Relaxed structures from a DFT study of interstitial Cr at the Frank partial of interstitial type in Si (Fd-3m)

They can include metastable forms and reference structures, such as a clean host or a free molecule. Learned potentials proposed many of the starting structures, and made any amorphous part.

The defect in the dipole's cell (CrSi624, charge +2, net moment 4.1 μB), relaxed in r2SCAN:
625
Lattice="20.0514 -20.3168 -0.0005 20.2121 20.3168 -0.0013 0 0 15.3992" pbc="T T T"
Si 25.362 -12.387 0.023
Si 18.647 -9.757 0.019
Si 14.116 -9.165 0.004
Si 20.896 -9.009 0.04
Si 14.134 -6.773 0.043
Si 25.559 6.788 0.04
Si 18.799 9.017 0.039
Si 25.579 9.18 0.002
Si 21.047 9.768 0.017
Si 14.34 12.394 0.022
Si 25.375 -10.041 0.06
Si 27.663 -9.514 0.104
Si 27.658 -7.126 0.118
Si 20.918 -6.658 0.079
Si 29.935 -6.57 0.14
Si 23.197 -5.97 0.1
Si 16.368 -5.9 0.068
Si 23.231 -3.594 0.136
Si 16.381 -3.52 0.118
Si 25.513 -2.875 0.149
Si 11.801 -2.815 0.121
Si 18.658 -2.738 0.128
Si 21.033 2.75 0.127
Si 27.881 2.845 0.112
Si 23.31 3.533 0.115
Si 16.451 3.602 0.14
Si 23.326 5.913 0.065
Si 16.495 5.978 0.101
Si 9.776 6.561 0.133
Si 18.774 6.667 0.079
Si 12.043 7.138 0.121
Si 12.038 9.521 0.105
Si 14.324 10.05 0.06
Si 29.926 -4.162 0.168
Si 18.709 -0.367 0.192
Si 20.984 0.378 0.19
Si 14.165 2.893 0.168
Si 9.76 4.161 0.179
Si 25.497 -0.454 0.264
Si 14.176 0.472 0.279
Si 11.916 -0.298 0.425
Si 27.743 0.334 0.395
Cr 30.89 -1.862 1.48
Si 8.306 -1.343 1.472
Si 31.391 1.378 1.475
Si 6.019 -1.137 1.597
Si 33.761 -1.101 1.647
Si 33.676 1.162 1.603
Si 19.755 -19.146 1.749
Si 35.863 -1.959 1.743
Si 5.962 1.126 1.66
Si 3.853 1.959 1.738
Si 37.82 1.982 1.73
Si 22.095 18.348 1.73
Si 19.947 19.159 1.746
Si 17.564 -15.993 1.835
Si 6.387 -4.771 1.84
Si 8.505 -3.64 1.84
Si 31.192 3.679 1.835
Si 33.314 4.793 1.834
Si 22.134 16.006 1.834
Si 24.12 -16.057 1.871
Si 19.759 -15.201 1.854
Si 13.084 -13.198 1.867
Si 26.442 -13.248 1.948
Si 19.754 -12.87 1.898
Si 15.267 -12.228 1.887
Si 21.989 -12.142 1.921
Si 15.274 -9.871 1.926
Si 10.808 -9.576 1.891
Si 17.502 -9.017 1.947
Si 10.857 -7.196 1.888
Si 33.343 -4.744 1.905
Si 35.637 -4.257 1.869
Si 6.366 4.742 1.901
Si 28.837 7.212 1.886
Si 22.194 9.03 1.945
Si 28.886 9.592 1.89
Si 24.421 9.887 1.924
Si 17.709 12.149 1.92
Si 24.432 12.244 1.886
Si 19.943 12.88 1.896
Si 26.614 13.22 1.865
Si 19.939 15.211 1.852
Si 28.739 -10.438 2.033
Si 22.007 -9.807 1.962
Si 24.283 -9.183 1.988
Si 24.299 -6.821 2.023
Si 17.518 -6.655 1.989
Si 26.581 -6.209 2.048
Si 12.978 -6.033 1.971
Si 19.779 -5.881 2.008
Si 12.968 -3.597 2.036
Si 19.809 -3.518 2.049
Si 24.464 2.752 2.048
Si 19.881 3.528 2.048
Si 26.721 3.615 2.034
Si 19.915 5.891 2.007
Si 26.715 6.051 1.97
Si 13.109 6.205 2.049
Si 22.176 6.668 1.987
Si 15.389 6.823 2.022
Si 8.696 7.497 2.043
Si 15.411 9.186 1.987
Si 17.687 9.814 1.961
Si 10.958 10.436 2.035
Si 13.259 13.245 1.951
Si 31.007 -7.5 2.053
Si 26.564 -3.801 2.075
Si 22.096 -2.785 2.067
Si 15.227 -2.738 2.05
Si 22.123 -0.41 2.123
Si 17.57 0.421 2.124
Si 17.594 2.797 2.068
Si 10.793 3.155 2.138
Si 13.073 3.798 2.084
Si 28.839 -3.215 2.174
Si 15.304 -0.342 2.177
Si 24.389 0.357 2.175
Si 28.758 -0.683 2.395
Si 10.882 0.717 2.424
Si 8.832 -0.073 3.335
Si 30.838 0.134 3.347
Si 5.042 -1.928 3.544
Si 34.665 1.947 3.544
Si 32.538 -1.576 3.573
Si 2.887 -1.158 3.645
Si 36.817 1.172 3.645
Si 7.162 1.594 3.579
Si 20.767 -18.34 3.678
Si 36.855 -1.141 3.663
Si 2.853 1.156 3.664
Si 18.94 18.35 3.676
Si 20.834 -15.998 3.775
Si 23.051 -15.259 3.799
Si 16.47 -15.226 3.765
Si 16.432 -12.904 3.809
Si 23.078 -12.945 3.843
Si 18.645 -12.097 3.827
Si 11.956 -10.23 3.817
Si 9.709 -6.543 3.803
Si 5.185 -4.218 3.755
Si 9.73 -4.152 3.788
Si 32.249 -3.879 3.822
Si 7.445 3.882 3.823
Si 29.968 4.173 3.788
Si 34.512 4.237 3.752
Si 29.988 6.564 3.802
Si 32.123 7.722 3.795
Si 27.739 10.248 3.816
Si 21.053 12.109 3.825
Si 27.786 12.613 3.795
Si 23.265 12.918 3.807
Si 16.621 12.95 3.843
Si 23.228 15.24 3.765
Si 16.65 15.264 3.8
Si 18.866 16.008 3.773
Si 25.359 -12.391 3.874
Si 25.37 -10.047 3.911
Si 18.648 -9.757 3.869
Si 14.117 -9.165 3.854
Si 20.896 -9.008 3.891
Si 14.134 -6.773 3.893
Si 20.919 -6.657 3.93
Si 16.368 -5.899 3.918
Si 23.326 5.913 3.915
Si 18.774 6.667 3.929
Si 25.558 6.789 3.891
Si 18.799 9.017 3.889
Si 25.579 9.181 3.852
Si 21.047 9.768 3.867
Si 14.324 10.048 3.911
Si 14.341 12.392 3.877
Si 27.656 -9.52 3.954
Si 27.65 -7.137 3.973
Si 29.92 -6.577 3.995
Si 23.198 -5.97 3.952
Si 23.235 -3.593 3.991
Si 16.381 -3.519 3.968
Si 25.519 -2.88 4.026
Si 11.801 -2.815 3.97
Si 18.658 -2.738 3.978
Si 18.709 -0.367 4.041
Si 20.984 0.378 4.04
Si 21.034 2.75 3.977
Si 27.898 2.841 3.967
Si 14.165 2.893 4.018
Si 23.31 3.533 3.966
Si 16.451 3.602 3.99
Si 9.76 4.161 4.029
Si 16.495 5.977 3.951
Si 9.776 6.56 3.983
Si 12.042 7.137 3.971
Si 12.039 9.52 3.957
Si 29.934 -4.183 4.053
Si 25.528 -0.458 4.123
Si 14.176 0.472 4.129
Si 11.916 -0.298 4.275
Si 27.796 0.323 4.291
Si 8.307 -1.343 5.322
Si 31.401 1.369 5.35
Si 6.02 -1.137 5.446
Si 33.684 1.153 5.442
Si 33.746 -1.109 5.509
Si 5.961 1.126 5.51
Si 19.755 -19.146 5.6
Si 35.852 -1.955 5.581
Si 3.852 1.959 5.588
Si 37.821 1.982 5.581
Si 22.095 18.348 5.58
Si 19.948 19.159 5.596
Si 24.12 -16.057 5.721
Si 17.564 -15.993 5.685
Si 19.759 -15.201 5.704
Si 13.083 -13.202 5.718
Si 19.754 -12.87 5.748
Si 15.266 -12.229 5.738
Si 10.808 -9.576 5.741
Si 10.857 -7.196 5.738
Si 6.387 -4.771 5.69
Si 35.628 -4.254 5.718
Si 8.505 -3.64 5.689
Si 31.191 3.667 5.693
Si 33.311 4.789 5.687
Si 28.837 7.213 5.737
Si 28.886 9.592 5.74
Si 24.432 12.244 5.736
Si 19.943 12.88 5.746
Si 26.614 13.22 5.716
Si 19.941 15.211 5.703
Si 22.135 16.006 5.684
Si 26.442 -13.249 5.798
Si 21.989 -12.142 5.771
Si 15.273 -9.872 5.776
Si 22.008 -9.807 5.813
Si 24.284 -9.181 5.838
Si 17.501 -9.017 5.797
Si 17.517 -6.656 5.839
Si 12.978 -6.033 5.821
Si 33.332 -4.74 5.755
Si 6.365 4.741 5.751
Si 26.716 6.05 5.818
Si 22.176 6.668 5.837
Si 22.194 9.029 5.795
Si 15.412 9.186 5.838
Si 17.687 9.814 5.812
Si 24.422 9.887 5.774
Si 17.71 12.149 5.771
Si 13.253 13.25 5.798
Si 28.738 -10.44 5.883
Si 31.002 -7.503 5.904
Si 24.304 -6.818 5.873
Si 26.584 -6.202 5.9
Si 19.779 -5.881 5.858
Si 26.619 -3.794 5.934
Si 12.968 -3.597 5.886
Si 19.809 -3.518 5.9
Si 22.096 -2.786 5.919
Si 15.227 -2.738 5.9
Si 17.594 2.797 5.917
Si 24.466 2.751 5.897
Si 19.881 3.528 5.898
Si 26.724 3.613 5.884
Si 13.072 3.798 5.934
Si 19.915 5.891 5.857
Si 13.108 6.204 5.9
Si 15.389 6.823 5.873
Si 8.695 7.496 5.893
Si 10.957 10.435 5.887
Si 28.896 -3.15 5.997
Si 22.126 -0.41 5.97
Si 15.304 -0.342 6.027
Si 17.57 0.421 5.973
Si 24.394 0.356 6.022
Si 10.793 3.154 5.988
Si 28.821 -0.711 6.281
Si 10.881 0.717 6.274
Si 8.831 -0.074 7.185
Si 30.865 0.081 7.194
Si 5.043 -1.928 7.394
Si 32.53 -1.591 7.413
Si 7.161 1.594 7.429
Si 34.659 1.939 7.394
Si 20.767 -18.34 7.528
Si 2.888 -1.158 7.495
Si 36.847 -1.144 7.507
Si 2.853 1.156 7.514
Si 36.813 1.17 7.494
Si 18.934 18.35 7.523
Si 20.834 -15.998 7.624
Si 23.051 -15.259 7.649
Si 16.469 -15.228 7.615
Si 5.185 -4.218 7.605
Si 9.73 -4.152 7.638
Si 29.961 4.171 7.639
Si 34.512 4.23 7.602
Si 32.121 7.721 7.645
Si 27.786 12.612 7.645
Si 23.229 15.24 7.615
Si 16.647 15.267 7.646
Si 18.864 16.008 7.622
Si 16.431 -12.906 7.659
Si 23.078 -12.945 7.693
Si 25.359 -12.39 7.723
Si 18.644 -12.098 7.677
Si 11.955 -10.232 7.667
Si 18.648 -9.758 7.719
Si 14.116 -9.165 7.704
Si 20.896 -9.009 7.74
Si 14.134 -6.773 7.743
Si 9.709 -6.544 7.653
Si 32.246 -3.877 7.671
Si 7.445 3.882 7.673
Si 29.986 6.562 7.653
Si 25.559 6.788 7.74
Si 18.8 9.017 7.739
Si 25.579 9.18 7.701
Si 21.047 9.768 7.717
Si 27.74 10.247 7.667
Si 21.054 12.109 7.675
Si 14.338 12.395 7.723
Si 23.266 12.918 7.656
Si 16.618 12.952 7.691
Si 25.371 -10.046 7.761
Si 27.657 -9.52 7.804
Si 27.652 -7.136 7.821
Si 20.919 -6.658 7.78
Si 29.917 -6.558 7.837
Si 23.198 -5.97 7.801
Si 16.368 -5.9 7.768
Si 23.24 -3.594 7.839
Si 16.38 -3.52 7.818
Si 11.801 -2.815 7.82
Si 18.658 -2.739 7.828
Si 21.034 2.75 7.826
Si 27.892 2.831 7.817
Si 23.311 3.532 7.815
Si 16.451 3.602 7.84
Si 23.326 5.912 7.765
Si 16.495 5.977 7.801
Si 9.775 6.56 7.833
Si 18.773 6.667 7.778
Si 12.042 7.137 7.822
Si 12.038 9.519 7.808
Si 14.323 10.05 7.76
Si 29.934 -4.16 7.883
Si 25.526 -2.883 7.866
Si 18.71 -0.367 7.89
Si 20.986 0.378 7.888
Si 14.165 2.892 7.868
Si 9.76 4.161 7.879
Si 25.517 -0.461 7.975
Si 14.176 0.472 7.978
Si 11.916 -0.298 8.124
Si 27.774 0.312 8.123
Si 8.306 -1.343 9.172
Si 31.39 1.358 9.176
Si 6.018 -1.137 9.297
Si 33.745 -1.115 9.331
Si 33.676 1.147 9.294
Si 19.753 -19.146 9.449
Si 35.852 -1.951 9.433
Si 5.961 1.126 9.361
Si 3.852 1.959 9.439
Si 37.818 1.981 9.43
Si 22.095 18.348 9.428
Si 19.948 19.159 9.441
Si 17.563 -15.994 9.534
Si 6.387 -4.77 9.54
Si 8.505 -3.639 9.539
Si 31.189 3.655 9.538
Si 33.307 4.785 9.535
Si 22.134 16.006 9.533
Si 24.12 -16.057 9.571
Si 19.758 -15.201 9.554
Si 13.081 -13.206 9.566
Si 26.442 -13.248 9.647
Si 19.754 -12.87 9.598
Si 15.264 -12.231 9.587
Si 21.989 -12.142 9.621
Si 15.273 -9.874 9.626
Si 10.808 -9.577 9.591
Si 17.501 -9.018 9.647
Si 10.857 -7.197 9.588
Si 33.333 -4.737 9.596
Si 35.629 -4.251 9.567
Si 6.365 4.741 9.601
Si 28.837 7.21 9.588
Si 22.194 9.03 9.645
Si 28.887 9.591 9.592
Si 24.421 9.888 9.623
Si 17.709 12.15 9.618
Si 24.432 12.245 9.585
Si 19.943 12.88 9.595
Si 26.614 13.22 9.565
Si 13.253 13.254 9.646
Si 19.94 15.212 9.551
Si 28.739 -10.439 9.732
Si 22.008 -9.807 9.662
Si 24.284 -9.181 9.687
Si 31 -7.494 9.745
Si 24.304 -6.818 9.722
Si 17.517 -6.657 9.689
Si 26.584 -6.2 9.747
Si 12.978 -6.034 9.671
Si 19.779 -5.882 9.708
Si 12.967 -3.597 9.735
Si 19.81 -3.518 9.749
Si 15.227 -2.738 9.75
Si 24.464 2.75 9.747
Si 19.881 3.528 9.747
Si 26.722 3.612 9.731
Si 19.914 5.891 9.706
Si 26.716 6.049 9.668
Si 13.109 6.204 9.749
Si 22.175 6.668 9.685
Si 15.389 6.824 9.722
Si 8.696 7.497 9.743
Si 15.411 9.187 9.687
Si 17.687 9.815 9.661
Si 10.956 10.442 9.734
Si 26.618 -3.793 9.78
Si 28.895 -3.147 9.837
Si 22.097 -2.787 9.766
Si 22.122 -0.41 9.821
Si 17.569 0.421 9.821
Si 17.594 2.797 9.767
Si 10.793 3.154 9.838
Si 13.072 3.797 9.784
Si 15.304 -0.343 9.875
Si 24.387 0.355 9.871
Si 28.807 -0.708 10.12
Si 10.882 0.717 10.123
Si 8.832 -0.073 11.035
Si 30.857 0.079 11.03
Si 5.04 -1.927 11.244
Si 32.525 -1.592 11.234
Si 34.657 1.945 11.236
Si 2.885 -1.158 11.346
Si 36.811 1.172 11.345
Si 7.162 1.595 11.279
Si 20.765 -18.34 11.378
Si 36.859 -1.142 11.35
Si 2.852 1.156 11.364
Si 18.943 18.351 11.372
Si 20.834 -15.998 11.474
Si 23.051 -15.259 11.498
Si 16.469 -15.227 11.465
Si 16.431 -12.905 11.508
Si 23.079 -12.945 11.543
Si 18.644 -12.098 11.527
Si 11.955 -10.234 11.517
Si 9.709 -6.543 11.503
Si 5.185 -4.218 11.455
Si 9.73 -4.152 11.488
Si 32.244 -3.875 11.514
Si 7.446 3.882 11.522
Si 29.964 4.162 11.487
Si 34.511 4.235 11.45
Si 29.988 6.555 11.503
Si 32.122 7.718 11.494
Si 27.739 10.248 11.515
Si 21.053 12.109 11.524
Si 27.786 12.613 11.495
Si 23.265 12.918 11.506
Si 16.62 12.952 11.54
Si 23.228 15.24 11.464
Si 16.649 15.266 11.492
Si 18.865 16.009 11.471
Si 25.359 -12.39 11.573
Si 25.372 -10.045 11.61
Si 18.648 -9.757 11.569
Si 14.116 -9.166 11.553
Si 20.896 -9.008 11.59
Si 14.134 -6.774 11.593
Si 20.92 -6.658 11.629
Si 23.199 -5.969 11.65
Si 16.367 -5.9 11.617
Si 23.325 5.913 11.614
Si 18.774 6.667 11.628
Si 25.557 6.79 11.588
Si 18.799 9.017 11.588
Si 25.578 9.181 11.551
Si 21.047 9.768 11.567
Si 14.324 10.051 11.61
Si 14.34 12.396 11.57
Si 27.657 -9.518 11.653
Si 27.652 -7.135 11.668
Si 29.917 -6.557 11.684
Si 29.932 -4.158 11.726
Si 23.238 -3.594 11.688
Si 16.38 -3.52 11.667
Si 25.524 -2.882 11.711
Si 11.801 -2.815 11.67
Si 18.657 -2.739 11.677
Si 18.706 -0.367 11.739
Si 20.979 0.378 11.736
Si 21.032 2.75 11.675
Si 27.89 2.831 11.665
Si 14.166 2.892 11.718
Si 23.308 3.534 11.663
Si 16.452 3.602 11.689
Si 9.76 4.162 11.728
Si 16.495 5.978 11.65
Si 9.776 6.561 11.683
Si 12.042 7.139 11.67
Si 12.038 9.522 11.654
Si 25.514 -0.461 11.823
Si 14.177 0.472 11.828
Si 11.916 -0.298 11.974
Si 27.772 0.315 11.966
Si 8.306 -1.343 13.021
Si 31.386 1.338 13.023
Si 6.019 -1.137 13.146
Si 33.781 -1.092 13.112
Si 33.675 1.167 13.143
Si 5.962 1.126 13.21
Si 19.753 -19.146 13.3
Si 35.872 -1.954 13.279
Si 3.852 1.959 13.288
Si 37.817 1.982 13.279
Si 22.093 18.348 13.281
Si 19.945 19.16 13.296
Si 24.121 -16.056 13.42
Si 17.564 -15.994 13.384
Si 19.759 -15.201 13.403
Si 13.08 -13.209 13.417
Si 19.755 -12.87 13.447
Si 15.263 -12.233 13.437
Si 10.808 -9.576 13.44
Si 10.857 -7.196 13.438
Si 6.387 -4.77 13.389
Si 33.338 -4.738 13.431
Si 35.633 -4.252 13.415
Si 8.505 -3.639 13.389
Si 31.185 3.643 13.392
Si 33.305 4.779 13.386
Si 28.836 7.213 13.434
Si 28.886 9.593 13.439
Si 24.432 12.244 13.435
Si 19.943 12.881 13.446
Si 26.614 13.22 13.415
Si 19.94 15.212 13.401
Si 22.134 16.006 13.383
Si 26.443 -13.247 13.497
Si 21.99 -12.141 13.47
Si 15.272 -9.875 13.475
Si 22.009 -9.806 13.512
Si 24.285 -9.18 13.537
Si 17.5 -9.019 13.497
Si 17.516 -6.657 13.538
Si 12.978 -6.033 13.521
Si 6.366 4.742 13.451
Si 26.714 6.053 13.516
Si 22.176 6.668 13.536
Si 22.194 9.029 13.495
Si 15.411 9.187 13.536
Si 17.687 9.814 13.51
Si 24.421 9.887 13.473
Si 17.709 12.149 13.468
Si 13.256 13.252 13.496
Si 28.74 -10.437 13.581
Si 31.004 -7.495 13.589
Si 24.305 -6.817 13.572
Si 26.586 -6.199 13.596
Si 19.778 -5.882 13.557
Si 26.615 -3.792 13.626
Si 12.968 -3.597 13.585
Si 19.807 -3.519 13.597
Si 22.093 -2.787 13.613
Si 15.227 -2.738 13.6
Si 17.594 2.797 13.617
Si 24.46 2.753 13.594
Si 19.881 3.528 13.597
Si 26.718 3.617 13.574
Si 13.073 3.798 13.633
Si 19.915 5.891 13.556
Si 13.109 6.205 13.598
Si 15.389 6.824 13.572
Si 8.697 7.498 13.593
Si 10.958 10.44 13.583
Si 28.892 -3.141 13.679
Si 22.115 -0.41 13.668
Si 15.304 -0.342 13.726
Si 17.57 0.421 13.673
Si 24.376 0.358 13.712
Si 10.793 3.155 13.687
Si 28.806 -0.701 13.969
Si 10.882 0.717 13.973
Si 8.832 -0.074 14.885
Si 30.868 0.065 14.906
Si 5.042 -1.928 15.093
Si 32.65 -1.586 15.054
Si 7.162 1.594 15.129
Si 34.657 1.942 15.094
Si 20.767 -18.339 15.227
Si 2.887 -1.158 15.195
Si 36.846 -1.141 15.211
Si 2.853 1.156 15.213
Si 36.811 1.172 15.195
Si 18.933 18.351 15.226
Si 20.835 -15.997 15.324
Si 23.053 -15.257 15.348
Si 16.471 -15.227 15.314
Si 5.184 -4.218 15.305
Si 9.73 -4.152 15.337
Si 29.958 4.171 15.333
Si 34.513 4.233 15.3
Si 29.985 6.563 15.35
Si 32.121 7.72 15.343
Si 27.786 12.613 15.345
Si 23.228 15.24 15.314
Si 16.65 15.265 15.343
Si 18.866 16.009 15.322
Si 16.431 -12.905 15.358
Si 23.081 -12.943 15.392
Si 18.644 -12.098 15.376
Si 11.955 -10.231 15.366
Si 9.709 -6.543 15.352
Si 32.269 -3.882 15.371
Si 7.446 3.882 15.372
Si 27.739 10.247 15.365
Si 21.053 12.109 15.374
Si 23.265 12.918 15.356
Si 16.62 12.951 15.391
